Relaxed point defects in Sr2Ga2O5 (Pbca)

Each is one defect in a periodic cell, named by the atoms that it adds and removes. Nearby atoms may have rearranged, and its site needn't be the most stable one. Unless it was free, the lattice is the bulk crystal's, which may come from another functional.

One interstitial Cd atom (CdGa16O40Sr16, charge +2), relaxed in r2SCAN:
73
Lattice="-9.6462 0 0 0 0 -9.9826 0 -10.7084 0" pbc="T T T"
O -2.325 -7.242 -9.867
O -2.474 -1.903 -9.86
Ga -2.215 -5.414 -9.689
Ga -2.588 -0.087 -9.661
O -3.744 -4.718 -8.806
O -7.023 -0.737 -8.773
O -1.087 -10.113 -8.732
O -0.828 -4.645 -8.684
O -7.603 -5.854 -8.612
O -3.99 -10.097 -8.548
Ga -5.488 -0.331 -7.959
Ga -9.248 -5.646 -7.737
Sr -7.244 -8.181 -7.563
O -4.882 -7.429 -7.649
Sr -7.259 -3.041 -7.578
O -9.562 -2.086 -7.581
Sr -2.374 -8.162 -7.542
O -0.047 -7.404 -7.505
Sr -2.333 -2.993 -7.473
Ga -4.443 -5.68 -7.37
O -4.742 -1.926 -7.329
Ga -0.296 -0.323 -7.304
O -5.684 -4.719 -6.395
O -5.871 -10.063 -6.314
O -8.768 -9.998 -6.317
O -2.913 -6.044 -6.294
O -8.65 -4.763 -6.177
O -1.745 -0.717 -6.098
Cd -3.812 -0.151 -6.112
Ga -7.099 -5.411 -5.343
Ga -7.372 -0.073 -5.338
O -7.262 -1.896 -5.193
O -7.169 -7.231 -5.135
Sr -4.751 -7.864 -5.046
Sr -9.614 -7.813 -5.047
Sr -0.008 -2.779 -5.01
O -2.354 -8.863 -4.92
O -2.479 -3.433 -4.9
Sr -4.951 -2.882 -4.909
Ga -2.547 -5.246 -4.67
Ga -1.935 -10.561 -4.39
O -1.016 -5.934 -3.834
O -3.661 -0.577 -3.83
O -6.703 -4.616 -3.727
O -7.511 -10.108 -3.63
O -3.96 -5.952 -3.64
O -0.682 -0.757 -3.479
Ga -9.117 -10.327 -2.698
O -4.86 -8.587 -2.668
Sr -7.219 -7.733 -2.576
Ga -5.195 -5.008 -2.64
O -9.532 -3.296 -2.573
O -0.063 -8.611 -2.549
Sr -2.372 -2.476 -2.458
Sr -7.218 -2.362 -2.545
Sr -2.412 -7.657 -2.448
O -4.728 -3.254 -2.396
Ga -4.408 -10.329 -2.348
Ga -0.356 -5.037 -2.31
O -1.99 -4.761 -1.403
O -2.871 -9.961 -1.298
O -8.798 -6.059 -1.339
O -5.585 -0.617 -1.31
O -5.857 -5.966 -1.197
O -8.602 -0.542 -1.188
Ga -7.06 -10.579 -0.434
Ga -7.403 -5.261 -0.36
O -7.275 -3.432 -0.211
O -7.144 -8.775 -0.148
Sr -9.632 -8.218 -0.056
Sr -4.765 -7.948 -0.082
Sr -4.835 -2.818 -0.023
Sr -9.631 -2.505 -0.045

One interstitial Cd atom (CdGa16O40Sr16), loosely relaxed in r2SCAN:
73
Lattice="-9.6462 0 0 0 0 -9.9826 0 -10.7084 0" pbc="T T T"
Sr -9.627 -8.295 -9.976
O -2.539 -1.862 -9.872
O -2.286 -7.233 -9.843
Ga -2.239 -5.411 -9.662
Ga -2.705 -0.05 -9.633
O -6.364 -0.963 -9.07
O -3.793 -4.73 -8.813
O -1.263 -10.07 -8.689
O -0.835 -4.633 -8.679
O -4.039 -9.969 -8.565
O -7.6 -5.707 -8.562
Cd -8.133 -10.65 -8.259
Ga -9.281 -5.6 -7.674
Ga -5.161 -0.402 -7.689
Sr -7.118 -7.908 -7.566
Sr -7.168 -3.133 -7.557
O -9.619 -2.071 -7.558
Sr -2.403 -8.186 -7.453
O -4.795 -7.361 -7.544
O 0 -7.379 -7.457
Sr -2.415 -3.028 -7.425
O -4.743 -2.147 -7.352
Ga -4.381 -5.608 -7.258
Ga -0.637 -0.336 -7.176
O -2.724 -5.818 -6.388
O -6.064 -10.135 -6.328
O -5.636 -4.686 -6.238
O -2.166 -0.792 -6.244
O -8.628 -4.743 -6.117
O -9.3 -10.274 -5.723
Ga -7.077 -5.431 -5.274
Ga -7.52 -0.098 -5.285
O -7.153 -7.273 -5.175
O -7.298 -1.934 -5.146
Sr -4.818 -8.283 -5.03
Sr -9.624 -7.859 -4.994
Sr -0.064 -2.686 -5.009
Sr -4.802 -2.45 -4.954
O -2.332 -8.768 -4.889
O -2.473 -3.418 -4.79
Ga -2.152 -10.59 -4.635
Ga -2.569 -5.239 -4.64
O -3.759 -0.489 -3.861
O -1.041 -5.951 -3.784
O -3.995 -6.053 -3.719
O -7.561 -10.066 -3.595
O -6.887 -4.882 -3.538
O -0.916 -0.681 -3.469
Ga -9.217 -10.358 -2.731
Ga -5.204 -5.078 -2.697
O -4.903 -8.547 -2.622
Sr -7.254 -7.672 -2.563
O -9.576 -3.28 -2.583
Sr -7.229 -2.476 -2.59
O -0.061 -8.61 -2.465
Sr -2.407 -7.7 -2.478
O -4.765 -3.322 -2.489
Sr -2.428 -2.423 -2.452
Ga -4.394 -10.291 -2.392
Ga -0.383 -5.023 -2.288
O -5.592 -0.732 -1.633
O -1.995 -4.694 -1.354
O -8.847 -6.046 -1.264
O -2.961 -9.878 -1.248
O -8.563 -0.57 -1.214
O -5.839 -5.952 -1.146
Ga -6.891 -10.628 -0.619
Ga -7.409 -5.237 -0.366
O -7.024 -8.814 -0.271
O -7.346 -3.416 -0.24
Sr -4.694 -7.939 -0.061
Sr -0.067 -2.526 -0.056
Sr -4.884 -2.795 -0.046

One interstitial Cd atom (CdGa16O40Sr16, charge +1, atomic moments summing to 0.7 μB), loosely relaxed in r2SCAN:
73
Lattice="-9.6462 0 0 0 0 -9.9826 0 -10.7084 0" pbc="T T T"
O -2.302 -7.226 -9.847
O -2.501 -1.871 -9.85
Ga -2.244 -5.404 -9.663
Ga -2.65 -0.057 -9.638
O -6.462 -0.916 -8.982
O -3.802 -4.735 -8.817
O -1.189 -10.078 -8.654
O -0.832 -4.639 -8.662
O -3.999 -9.992 -8.585
O -7.589 -5.746 -8.568
Cd -8.304 -0.01 -8.297
Ga -9.266 -5.622 -7.679
Ga -5.147 -0.394 -7.687
Sr -7.142 -7.975 -7.551
Sr -7.138 -3.151 -7.565
O -9.571 -1.953 -7.591
Sr -2.404 -8.148 -7.458
O -4.814 -7.38 -7.531
O -0.006 -7.392 -7.455
Sr -2.425 -3.082 -7.414
O -4.735 -2.147 -7.377
Ga -4.4 -5.624 -7.267
Ga -0.795 -0.362 -7.106
O -2.736 -5.804 -6.399
O -6.063 -10.132 -6.349
O -5.631 -4.684 -6.241
O -2.27 -0.82 -6.186
O -9.077 -10.171 -6.12
O -8.613 -4.747 -6.138
Ga -7.068 -5.432 -5.275
Ga -7.474 -0.116 -5.286
O -7.153 -7.27 -5.165
O -7.296 -1.939 -5.148
Sr -4.83 -8.261 -5.011
Sr -9.604 -7.886 -4.985
Sr -0.031 -2.792 -4.991
Sr -4.793 -2.482 -4.96
O -2.33 -8.783 -4.908
O -2.458 -3.425 -4.786
Ga -2.246 -10.587 -4.584
Ga -2.569 -5.247 -4.644
O -1.03 -5.953 -3.795
O -3.793 -0.522 -3.793
O -3.994 -6.049 -3.715
O -7.64 -10.028 -3.646
O -0.849 -0.66 -3.619
O -6.874 -4.851 -3.55
Ga -9.246 -10.35 -2.703
Ga -5.198 -5.061 -2.694
O -4.899 -8.556 -2.586
Sr -7.25 -7.661 -2.56
O -9.565 -3.278 -2.583
Sr -7.21 -2.464 -2.573
Sr -2.419 -7.689 -2.469
O -4.75 -3.307 -2.474
Sr -2.416 -2.417 -2.455
O -0.078 -8.601 -2.45
Ga -4.392 -10.29 -2.327
Ga -0.375 -5.028 -2.297
O -5.607 -0.704 -1.553
O -2.877 -9.921 -1.274
O -8.833 -6.031 -1.267
O -1.975 -4.683 -1.348
O -5.835 -5.95 -1.155
O -8.582 -0.572 -1.205
Ga -6.925 -10.601 -0.572
Ga -7.39 -5.236 -0.358
O -7.059 -8.793 -0.225
O -7.327 -3.413 -0.22
Sr -0.072 -2.611 -0.078
Sr -9.63 -8.199 -0.009
Sr -4.715 -7.909 -0.037
Sr -4.875 -2.763 -0.031
